Relaxed structures from a DFT study of the reaction N-H* + HfCl4 → N-HfCl3* + HCl (first ligand exchange) on GaN(10-10), with one NH2 on each top Ga and one H on each top N

They can include metastable forms and reference structures, such as a clean host or a free molecule. Learned potentials proposed many of the starting structures, and made any amorphous part.

A slab (Cl3Ga48H35HfN60), relaxed in r2SCAN+rVV10 with the first 72 atoms held:
147
Lattice="10.8451 0 0 -4.9375 9.0948 0 0 0 30" pbc="T T F"
H 2.153 0.94 6
H 4.947 2.454 6.001
H 7.739 3.969 6
H -0.313 5.485 6.001
H 2.476 7.003 6
H 5.271 8.517 6.001
H 4.32 0.944 6.148
H 7.113 2.458 6.148
H -0.94 3.975 6.149
H 1.854 5.49 6.149
H 4.644 7.007 6.148
H -3.407 8.523 6.148
N 1.445 0.383 6.471
N 4.237 1.899 6.471
N 7.03 3.414 6.471
N -1.023 4.93 6.472
N 1.769 6.446 6.472
N 4.561 7.962 6.471
H 8.385 1.216 7.479
H 0.332 2.733 7.479
H 3.125 4.248 7.479
H 5.918 5.764 7.479
H -2.135 7.279 7.479
H 0.656 8.796 7.479
Ga 1.394 0.711 8.309
Ga 4.186 2.227 8.309
Ga 6.979 3.743 8.309
Ga -1.074 5.258 8.309
Ga 1.718 6.775 8.31
Ga 4.51 8.29 8.309
N 8.537 0.934 8.448
N 0.484 2.45 8.448
N 3.276 3.966 8.448
N 6.068 5.481 8.448
N -1.985 6.997 8.448
N 0.807 8.513 8.448
Ga 6.809 0.778 9.312
N 3.084 0.95 9.274
Ga -1.244 2.294 9.312
N 5.876 2.466 9.274
Ga 1.548 3.81 9.312
N 8.668 3.982 9.274
Ga 4.341 5.326 9.312
N 0.615 5.498 9.275
Ga -3.712 6.841 9.312
N 3.407 7.013 9.274
Ga -0.92 8.357 9.312
N 6.199 8.529 9.274
N 7.122 0.198 11.127
Ga 2.79 1.514 11.105
N -0.93 1.714 11.127
Ga 5.582 3.03 11.106
N 1.862 3.23 11.127
Ga 8.374 4.546 11.106
N 4.654 4.745 11.127
Ga 0.321 6.062 11.106
N -3.399 6.261 11.127
Ga 3.113 7.577 11.106
N -0.607 7.777 11.128
Ga 5.905 9.093 11.105
Ga 5.421 0.001 12.048
N 1.697 0.198 12.031
Ga 8.213 1.517 12.047
N 4.489 1.714 12.031
Ga 0.16 3.033 12.048
N 7.282 3.229 12.032
Ga 2.952 4.549 12.048
N -0.771 4.745 12.031
Ga 5.745 6.064 12.048
N 2.021 6.261 12.031
Ga -2.309 7.58 12.048
N 4.813 7.777 12.031
Ga 1.394 0.76 13.865
N 8.518 0.956 13.877
Ga 4.186 2.276 13.862
N 0.464 2.471 13.878
Ga 6.978 3.787 13.865
N 3.255 3.987 13.87
Ga -1.073 5.305 13.864
N 6.051 5.502 13.877
Ga 1.717 6.822 13.865
N -2.003 7.019 13.878
Ga 4.507 8.338 13.863
N 0.789 8.534 13.875
Ga 6.817 0.757 14.801
N 3.097 0.955 14.787
Ga 9.611 2.27 14.803
N 5.885 2.469 14.783
Ga 1.557 3.792 14.797
N -2.164 3.986 14.787
Ga 4.343 5.306 14.79
N 0.624 5.504 14.789
Ga -3.703 6.819 14.794
N 3.417 7.021 14.786
Ga -0.908 8.339 14.794
N 6.211 8.53 14.786
Ga 10.823 0.01 16.603
N 7.118 0.201 16.623
Ga 2.787 1.551 16.602
N 9.913 1.705 16.635
Ga 5.569 3.045 16.604
N 1.863 3.237 16.617
Ga 8.373 4.548 16.609
N 4.644 4.74 16.607
Ga 0.322 6.076 16.614
N -3.391 6.258 16.637
Ga 3.102 7.6 16.61
N -0.606 7.777 16.627
N 1.71 0.181 17.461
N 4.503 1.684 17.494
N 7.293 3.199 17.469
N -0.748 4.712 17.485
N 2.04 6.239 17.48
Ga -2.297 7.572 17.523
N 4.83 7.742 17.482
Ga 8.231 1.485 17.602
Ga 0.187 2.984 17.597
Ga 2.966 4.517 17.6
Ga 5.745 6.018 17.555
Ga 0.513 9.064 17.605
H 1.548 0.471 18.426
H 4.332 2.07 18.43
H 7.135 3.551 18.418
H 1.819 6.582 18.422
H 4.652 8.047 18.445
H -0.938 4.945 18.464
N 3.362 3.933 19.34
N 6.024 5.397 19.313
N 0.853 8.365 19.318
N 8.415 0.867 19.361
N 0.657 2.537 19.354
N -2.049 7.273 19.448
H 5.33 4.669 19.519
H 2.604 3.309 19.631
H -1.101 6.925 19.595
H 1.809 8.607 19.586
H 0.423 1.606 19.679
H 9.337 1.026 19.751
H -2.045 8.217 19.83
H 7.788 1.349 19.999
H 0.249 3.167 20.038
H 3.364 4.689 20.021
H 0.268 8.729 20.063
Cl -1.866 4.486 20.704
Hf 7.209 6.166 20.656
Cl -4.483 8.465 20.73
Cl 6.387 5.593 22.777

A slab (Cl3Ga48H35HfN60), relaxed in r2SCAN+rVV10 with the first 72 atoms held:
147
Lattice="10.8451 0 0 -4.9375 9.0948 0 0 0 30" pbc="T T F"
H 2.153 0.94 6
H 4.947 2.454 6.001
H 7.739 3.969 6
H -0.313 5.485 6.001
H 2.476 7.003 6
H 5.271 8.517 6.001
H 4.32 0.944 6.148
H 7.113 2.458 6.148
H -0.94 3.975 6.149
H 1.854 5.49 6.149
H 4.644 7.007 6.148
H -3.407 8.523 6.148
N 1.445 0.383 6.471
N 4.237 1.899 6.471
N 7.03 3.414 6.471
N -1.023 4.93 6.472
N 1.769 6.446 6.472
N 4.561 7.962 6.471
H 8.385 1.216 7.479
H 0.332 2.733 7.479
H 3.125 4.248 7.479
H 5.918 5.764 7.479
H -2.135 7.279 7.479
H 0.656 8.796 7.479
Ga 1.394 0.711 8.309
Ga 4.186 2.227 8.309
Ga 6.979 3.743 8.309
Ga -1.074 5.258 8.309
Ga 1.718 6.775 8.31
Ga 4.51 8.29 8.309
N 8.537 0.934 8.448
N 0.484 2.45 8.448
N 3.276 3.966 8.448
N 6.068 5.481 8.448
N -1.985 6.997 8.448
N 0.807 8.513 8.448
Ga 6.809 0.778 9.312
N 3.084 0.95 9.274
Ga -1.244 2.294 9.312
N 5.876 2.466 9.274
Ga 1.548 3.81 9.312
N 8.668 3.982 9.274
Ga 4.341 5.326 9.312
N 0.615 5.498 9.275
Ga -3.712 6.841 9.312
N 3.407 7.013 9.274
Ga -0.92 8.357 9.312
N 6.199 8.529 9.274
N 7.122 0.198 11.127
Ga 2.79 1.514 11.105
N -0.93 1.714 11.127
Ga 5.582 3.03 11.106
N 1.862 3.23 11.127
Ga 8.374 4.546 11.106
N 4.654 4.745 11.127
Ga 0.321 6.062 11.106
N -3.399 6.261 11.127
Ga 3.113 7.577 11.106
N -0.607 7.777 11.128
Ga 5.905 9.093 11.105
Ga 5.421 0.001 12.048
N 1.697 0.198 12.031
Ga 8.213 1.517 12.047
N 4.489 1.714 12.031
Ga 0.16 3.033 12.048
N 7.282 3.229 12.032
Ga 2.952 4.549 12.048
N -0.771 4.745 12.031
Ga 5.745 6.064 12.048
N 2.021 6.261 12.031
Ga -2.309 7.58 12.048
N 4.813 7.777 12.031
Ga 1.394 0.759 13.862
N 8.517 0.955 13.874
Ga 4.187 2.275 13.864
N 0.466 2.473 13.874
Ga 6.976 3.789 13.865
N 3.259 3.988 13.874
Ga -1.075 5.306 13.865
N 6.05 5.504 13.882
Ga 1.716 6.821 13.863
N -2.002 7.019 13.879
Ga 4.507 8.336 13.863
N 0.789 8.535 13.876
Ga 6.819 0.759 14.801
N 3.096 0.953 14.782
Ga 9.608 2.275 14.793
N 5.886 2.472 14.791
Ga 1.558 3.792 14.796
N 8.675 3.989 14.787
Ga 4.346 5.303 14.8
N 0.624 5.504 14.788
Ga -3.7 6.82 14.798
N 3.415 7.015 14.784
Ga -0.907 8.338 14.797
N 6.212 8.529 14.778
Ga 10.826 0.03 16.589
N 7.12 0.206 16.625
Ga 2.781 1.539 16.598
N -0.932 1.724 16.613
Ga 5.577 3.039 16.616
N 1.875 3.24 16.614
Ga 8.374 4.544 16.613
N 4.662 4.743 16.631
Ga 0.32 6.076 16.612
N -3.384 6.256 16.645
Ga 3.095 7.601 16.602
N -0.604 7.778 16.632
N 4.821 7.763 17.45
N 1.703 0.178 17.465
N 4.499 1.678 17.488
N 7.295 3.196 17.498
N -0.749 4.713 17.475
N 2.04 6.229 17.488
Ga -2.298 7.581 17.543
Ga 8.251 1.48 17.605
Ga 0.199 2.991 17.583
Ga 2.981 4.517 17.598
Ga 5.757 6.058 17.553
Ga 0.516 9.067 17.602
H 1.457 0.54 18.399
H 4.27 2.024 18.425
H 1.822 6.586 18.426
H 4.634 8.077 18.408
H 7.14 3.532 18.452
H -0.927 4.941 18.457
N 8.588 0.816 19.326
N 0.611 2.299 19.266
N 3.319 3.848 19.326
N 0.894 8.398 19.32
N 5.984 5.681 19.381
N -2.01 7.269 19.453
H 9.566 0.922 19.586
H 1.554 2.547 19.557
H 4.276 3.957 19.641
H -1.047 6.953 19.577
H 1.855 8.633 19.571
H 5.054 5.654 19.806
H -2.031 8.21 19.847
H -0.011 2.559 20.023
H 8.066 1.281 20.063
H 2.73 4.207 20.07
H 0.32 8.763 20.073
Cl -1.853 4.417 20.595
Hf 7.3 6.17 20.759
Cl -4.091 8.443 21.322
Cl 6.338 5.248 22.707

A slab (Cl3Ga48H35HfN60), relaxed in r2SCAN+rVV10 with the first 72 atoms held:
147
Lattice="10.8451 0 0 -4.9375 9.0948 0 0 0 30" pbc="T T F"
H 2.153 0.94 6
H 4.947 2.454 6.001
H 7.739 3.969 6
H -0.313 5.485 6.001
H 2.476 7.002 6
H 5.27 8.517 6.001
H 4.32 0.944 6.148
H 7.113 2.458 6.148
H -0.94 3.975 6.149
H 1.854 5.49 6.149
H 4.644 7.007 6.148
H -3.407 8.523 6.148
N 1.445 0.383 6.471
N 4.237 1.899 6.471
N 7.03 3.414 6.471
N -1.023 4.93 6.472
N 1.769 6.446 6.472
N 4.561 7.962 6.471
H 8.385 1.216 7.479
H 0.332 2.733 7.479
H 3.125 4.248 7.479
H 5.918 5.764 7.479
H -2.136 7.279 7.479
H 0.656 8.796 7.479
Ga 1.394 0.711 8.309
Ga 4.186 2.227 8.309
Ga 6.978 3.742 8.309
Ga -1.074 5.258 8.31
Ga 1.718 6.775 8.31
Ga 4.51 8.29 8.309
N 8.537 0.934 8.448
N 0.484 2.45 8.448
N 3.276 3.966 8.448
N 6.068 5.481 8.448
N -1.985 6.997 8.448
N 0.807 8.513 8.448
Ga 6.809 0.778 9.312
N 3.084 0.95 9.274
Ga -1.244 2.294 9.312
N 5.876 2.466 9.274
Ga 1.548 3.81 9.312
N 8.668 3.982 9.274
Ga 4.341 5.326 9.312
N 0.615 5.498 9.275
Ga -3.712 6.842 9.312
N 3.407 7.013 9.274
Ga -0.92 8.357 9.312
N 6.199 8.529 9.274
N 7.122 0.198 11.128
Ga 2.79 1.514 11.105
N -0.93 1.714 11.127
Ga 5.582 3.03 11.106
N 1.862 3.23 11.127
Ga 8.374 4.546 11.106
N 4.654 4.746 11.127
Ga 0.321 6.062 11.106
N -3.399 6.261 11.127
Ga 3.113 7.577 11.106
N -0.607 7.777 11.128
Ga 5.905 9.093 11.105
Ga 5.421 0.001 12.048
N 1.697 0.198 12.031
Ga 8.213 1.517 12.047
N 4.49 1.714 12.031
Ga 0.16 3.033 12.048
N 7.282 3.229 12.032
Ga 2.952 4.549 12.048
N -0.771 4.745 12.031
Ga 5.744 6.064 12.048
N 2.021 6.261 12.031
Ga -2.309 7.58 12.048
N 4.813 7.777 12.031
Ga 1.396 0.759 13.864
N 8.52 0.955 13.877
Ga 4.185 2.276 13.865
N 0.466 2.472 13.879
Ga 6.976 3.79 13.863
N 3.257 3.988 13.88
Ga -1.074 5.307 13.864
N 6.049 5.502 13.877
Ga 1.718 6.821 13.862
N -2.005 7.018 13.876
Ga 4.51 8.334 13.864
N 0.786 8.532 13.868
Ga 6.81 0.757 14.785
N 3.092 0.96 14.789
Ga -1.234 2.272 14.793
N 5.887 2.473 14.787
Ga 1.559 3.792 14.801
N 8.68 3.983 14.786
Ga 4.352 5.303 14.808
N 0.628 5.503 14.786
Ga 7.141 6.818 14.801
N 3.419 7.014 14.782
Ga -0.913 8.341 14.794
N -4.633 8.534 14.784
Ga 10.842 0.002 16.606
N 7.105 0.186 16.6
Ga 2.788 1.533 16.615
N -0.923 1.712 16.637
Ga 5.567 3.047 16.611
N 1.855 3.23 16.639
Ga 8.359 4.564 16.601
N 4.655 4.745 16.636
Ga 0.314 6.095 16.603
N 7.442 6.255 16.629
Ga 3.102 7.588 16.601
N -0.607 7.786 16.613
N 1.718 0.169 17.476
Ga 8.214 1.457 17.539
N 4.508 1.69 17.488
Ga 0.158 3.034 17.537
N 7.303 3.189 17.474
N -0.764 4.735 17.468
N 2.034 6.232 17.486
N 4.826 7.748 17.467
Ga 2.978 4.515 17.615
Ga 5.761 6.038 17.612
Ga -2.284 7.534 17.584
Ga 0.489 9.065 17.593
H 4.285 2.065 18.421
H -0.948 5.096 18.413
H 1.88 6.604 18.428
H 4.653 8.103 18.412
H 1.533 0.39 18.459
H 7.186 3.452 18.455
N 8.457 0.805 19.292
N 3.348 3.834 19.325
N -1.834 6.953 19.309
N 0.883 8.465 19.332
N 5.844 5.607 19.426
H 7.74 0.091 19.476
N 0.361 2.719 19.469
H 1.292 2.343 19.642
H 0.247 7.719 19.608
H 4.178 4.336 19.659
H -2.556 6.347 19.69
H 6.561 4.98 19.772
H 0.363 3.661 19.857
H 2.636 4.011 20.025
H 5.859 6.422 20.032
H -1.788 7.725 19.968
H 5.74 0.084 20.051
Hf 9.617 1.573 20.649
Cl 8.686 3.831 20.721
Cl -4.344 9.023 20.669
Cl 8.811 0.938 22.758

A slab (Cl3Ga48H35HfN60), relaxed in r2SCAN+rVV10 with the first 72 atoms held:
147
Lattice="10.8451 0 0 -4.9375 9.0948 0 0 0 30" pbc="T T F"
H 2.153 0.94 6
H 4.947 2.454 6.001
H 7.739 3.969 6
H -0.313 5.485 6.001
H 2.476 7.002 6
H 5.27 8.517 6.001
H 4.32 0.944 6.148
H 7.113 2.458 6.148
H -0.94 3.975 6.149
H 1.854 5.49 6.149
H 4.644 7.007 6.148
H -3.407 8.523 6.148
N 1.445 0.383 6.471
N 4.237 1.899 6.471
N 7.03 3.414 6.471
N -1.023 4.93 6.472
N 1.769 6.446 6.472
N 4.561 7.962 6.471
H 8.385 1.216 7.479
H 0.332 2.733 7.479
H 3.125 4.248 7.479
H 5.918 5.764 7.479
H -2.136 7.279 7.479
H 0.656 8.796 7.479
Ga 1.394 0.711 8.309
Ga 4.186 2.227 8.309
Ga 6.978 3.742 8.309
Ga -1.074 5.258 8.31
Ga 1.718 6.775 8.31
Ga 4.51 8.29 8.309
N 8.537 0.934 8.448
N 0.484 2.45 8.448
N 3.276 3.966 8.448
N 6.068 5.481 8.448
N -1.985 6.997 8.448
N 0.807 8.513 8.448
Ga 6.809 0.778 9.312
N 3.084 0.95 9.274
Ga -1.244 2.294 9.312
N 5.876 2.466 9.274
Ga 1.548 3.81 9.312
N 8.668 3.982 9.274
Ga 4.341 5.326 9.312
N 0.615 5.498 9.275
Ga -3.712 6.842 9.312
N 3.407 7.013 9.274
Ga -0.92 8.357 9.312
N 6.199 8.529 9.274
N 7.122 0.198 11.128
Ga 2.79 1.514 11.105
N -0.93 1.714 11.127
Ga 5.582 3.03 11.106
N 1.862 3.23 11.127
Ga 8.374 4.546 11.106
N 4.654 4.746 11.127
Ga 0.321 6.062 11.106
N -3.399 6.261 11.127
Ga 3.113 7.577 11.106
N -0.607 7.777 11.128
Ga 5.905 9.093 11.105
Ga 5.421 0.001 12.048
N 1.697 0.198 12.031
Ga 8.213 1.517 12.047
N 4.49 1.714 12.031
Ga 0.16 3.033 12.048
N 7.282 3.229 12.032
Ga 2.952 4.549 12.048
N -0.771 4.745 12.031
Ga 5.744 6.064 12.048
N 2.021 6.261 12.031
Ga -2.309 7.58 12.048
N 4.813 7.777 12.031
Ga 1.395 0.758 13.863
N 8.52 0.957 13.878
Ga 4.186 2.276 13.863
N 0.465 2.472 13.881
Ga 6.977 3.791 13.864
N 3.259 3.988 13.879
Ga -1.075 5.307 13.863
N 6.049 5.503 13.877
Ga 1.718 6.82 13.863
N -2.007 7.017 13.875
Ga 4.509 8.336 13.862
N 0.787 8.532 13.87
Ga 6.811 0.757 14.789
N 3.094 0.957 14.787
Ga -1.235 2.274 14.797
N 5.886 2.472 14.786
Ga 1.562 3.79 14.799
N -2.165 3.985 14.788
Ga 4.353 5.304 14.808
N 0.626 5.499 14.784
Ga 7.14 6.819 14.804
N 3.42 7.016 14.78
Ga -0.914 8.337 14.794
N 6.21 8.535 14.783
Ga 10.837 0.004 16.603
N 7.123 0.191 16.605
Ga 2.79 1.523 16.61
N -0.925 1.713 16.644
Ga 5.565 3.052 16.606
N 1.862 3.22 16.635
Ga 8.355 4.573 16.602
N 4.654 4.748 16.636
Ga 0.313 6.097 16.598
N 7.436 6.26 16.633
Ga 3.111 7.592 16.6
N -0.614 7.78 16.609
N 1.713 0.17 17.471
Ga 8.213 1.48 17.547
N 4.514 1.671 17.473
Ga 0.166 3.031 17.536
N 7.293 3.207 17.461
N -0.76 4.735 17.472
N 2.041 6.229 17.454
N 4.824 7.762 17.477
Ga 2.973 4.507 17.608
Ga 5.753 6.039 17.626
Ga -2.289 7.537 17.595
Ga 0.52 9.035 17.592
H 4.389 1.966 18.443
H 7.187 3.47 18.443
H -0.924 5.015 18.442
H 1.857 6.509 18.418
H 4.65 8.093 18.431
H 1.515 0.379 18.453
N 8.371 1.017 19.361
N 0.419 2.69 19.448
N 3.034 4.175 19.444
N -1.876 7.206 19.381
N 0.81 8.693 19.404
N 5.76 5.671 19.451
H 1.229 2.087 19.56
H 1.641 8.165 19.645
H 7.433 0.756 19.695
H -2.117 6.281 19.721
H 3.14 3.217 19.759
H 0.746 3.591 19.811
H 3.827 4.689 19.835
H 6.381 4.95 19.802
H 0.017 8.172 19.782
H 5.973 6.499 20
H -2.367 7.84 20.004
Hf 9.615 1.745 20.674
Cl -2.022 4.058 20.673
Cl -4.497 9.027 20.678
Cl 8.83 1.271 22.826
